Relaxed surfaces of BaRh2P2 (I4/mmm)

Miller indices refer to the conventional cell with roughly a = 4.0 Å, c = 12.8 Å. A slab's termination, or an adsorbate's site, needn't be the most stable one. Unless it was free, the lattice is the bulk crystal's, which may come from another functional.

A (103) slab (3 Ba, 6 P and 6 Rh atoms), relaxed in RPBE:
15
Lattice="3.997 0 0 -1.9985 8.7951 0 0 0 23.1109" pbc="T T F"
Rh 1.999 2.485 8.199
P 1.999 0.203 8.537
P 0 3.437 8.614
Ba 1.999 6.261 8.689
Rh 0 1.018 9.43
Rh 0 8.433 10.857
P 0 6.138 11.397
Ba 1.999 3.346 11.555
P 0 0.553 11.714
Rh 1.999 7.053 12.254
Rh 0 5.673 13.68
Ba 1.999 0.431 14.422
P 0 3.254 14.497
P 1.999 6.489 14.573
Rh 1.999 4.206 14.912

A (103) slab with CO added as an adsorbate (6 Ba, 1 C, 1 O, 12 P and 12 Rh atoms), relaxed in RPBE with the first 18 atoms held:
32
Lattice="7.994 0 0 -1.9985 8.7951 0 0 0 23.1109" pbc="T T F"
Rh 1.999 2.485 6.949
Rh 5.996 2.485 6.949
P 1.999 0.203 7.287
P 5.996 0.203 7.287
P 0 3.437 7.364
P 3.997 3.437 7.364
Ba 1.999 6.261 7.439
Ba 5.996 6.261 7.439
Rh 0 1.018 8.18
Rh 3.997 1.018 8.18
Rh 0 8.433 9.607
Rh 3.997 8.433 9.607
P 0 6.138 10.147
P 3.997 6.138 10.147
Ba 1.999 3.346 10.305
Ba 5.996 3.346 10.305
P 0 0.553 10.464
P 3.997 0.553 10.464
Rh 5.995 7.048 11.016
Rh 1.998 7.067 11.024
Rh 3.953 5.648 12.435
Rh 0.044 5.653 12.437
Ba 2.001 0.444 13.153
Ba 6 0.404 13.18
P 0.05 3.335 13.222
P 3.948 3.328 13.225
P 5.995 6.479 13.301
P 1.998 6.604 13.368
Rh 5.995 4.184 13.562
Rh 1.999 4.309 14.011
C 1.994 3.988 15.856
O 1.992 3.76 17

A (103) slab with CO added as an adsorbate (6 Ba, 1 C, 1 O, 12 P and 12 Rh atoms), relaxed in RPBE with the first 18 atoms held:
32
Lattice="7.994 0 0 -1.9985 8.7951 0 0 0 23.1109" pbc="T T F"
Rh 1.999 2.485 6.949
Rh 5.996 2.485 6.949
P 1.999 0.203 7.287
P 5.996 0.203 7.287
P 0 3.437 7.364
P 3.997 3.437 7.364
Ba 1.999 6.261 7.439
Ba 5.996 6.261 7.439
Rh 0 1.018 8.18
Rh 3.997 1.018 8.18
Rh 0 8.433 9.607
Rh 3.997 8.433 9.607
P 0 6.138 10.147
P 3.997 6.138 10.147
Ba 1.999 3.346 10.305
Ba 5.996 3.346 10.305
P 0 0.553 10.464
P 3.997 0.553 10.464
Rh 2.013 7.05 11.005
Rh 5.985 7.052 11.01
Rh 3.987 5.625 12.438
Rh 0.013 5.74 12.419
P 4.022 3.266 13.044
Ba 5.989 0.321 13.249
Ba 2.017 0.354 13.261
P 5.998 6.447 13.323
P 1.998 6.482 13.343
Rh 6.043 4.145 13.583
Rh 1.971 4.139 13.664
P -0.035 2.888 13.849
C 1.09 3.265 15.249
O 1.358 3.171 16.414

A (103) slab (6 Ba, 12 P and 12 Rh atoms), relaxed in RPBE with the first 18 atoms held:
30
Lattice="7.994 0 0 -1.9985 8.7951 0 0 0 23.1109" pbc="T T F"
Rh 1.999 2.485 6.949
Rh 5.996 2.485 6.949
P 1.999 0.203 7.287
P 5.996 0.203 7.287
P 0 3.437 7.364
P 3.997 3.437 7.364
Ba 1.999 6.261 7.439
Ba 5.996 6.261 7.439
Rh 0 1.018 8.18
Rh 3.997 1.018 8.18
Rh 0 8.433 9.607
Rh 3.997 8.433 9.607
P 0 6.138 10.147
P 3.997 6.138 10.147
Ba 1.999 3.346 10.305
Ba 5.996 3.346 10.305
P 0 0.553 10.464
P 3.997 0.553 10.464
Rh 1.999 7.056 11.011
Rh 5.996 7.056 11.01
Rh 0 5.676 12.433
Rh 3.997 5.676 12.433
Ba 1.997 0.44 13.164
Ba 5.995 0.443 13.163
P -0.001 3.269 13.238
P 3.998 3.268 13.238
P 1.998 6.495 13.326
P 5.995 6.497 13.327
Rh 1.999 4.213 13.669
Rh 5.995 4.215 13.672
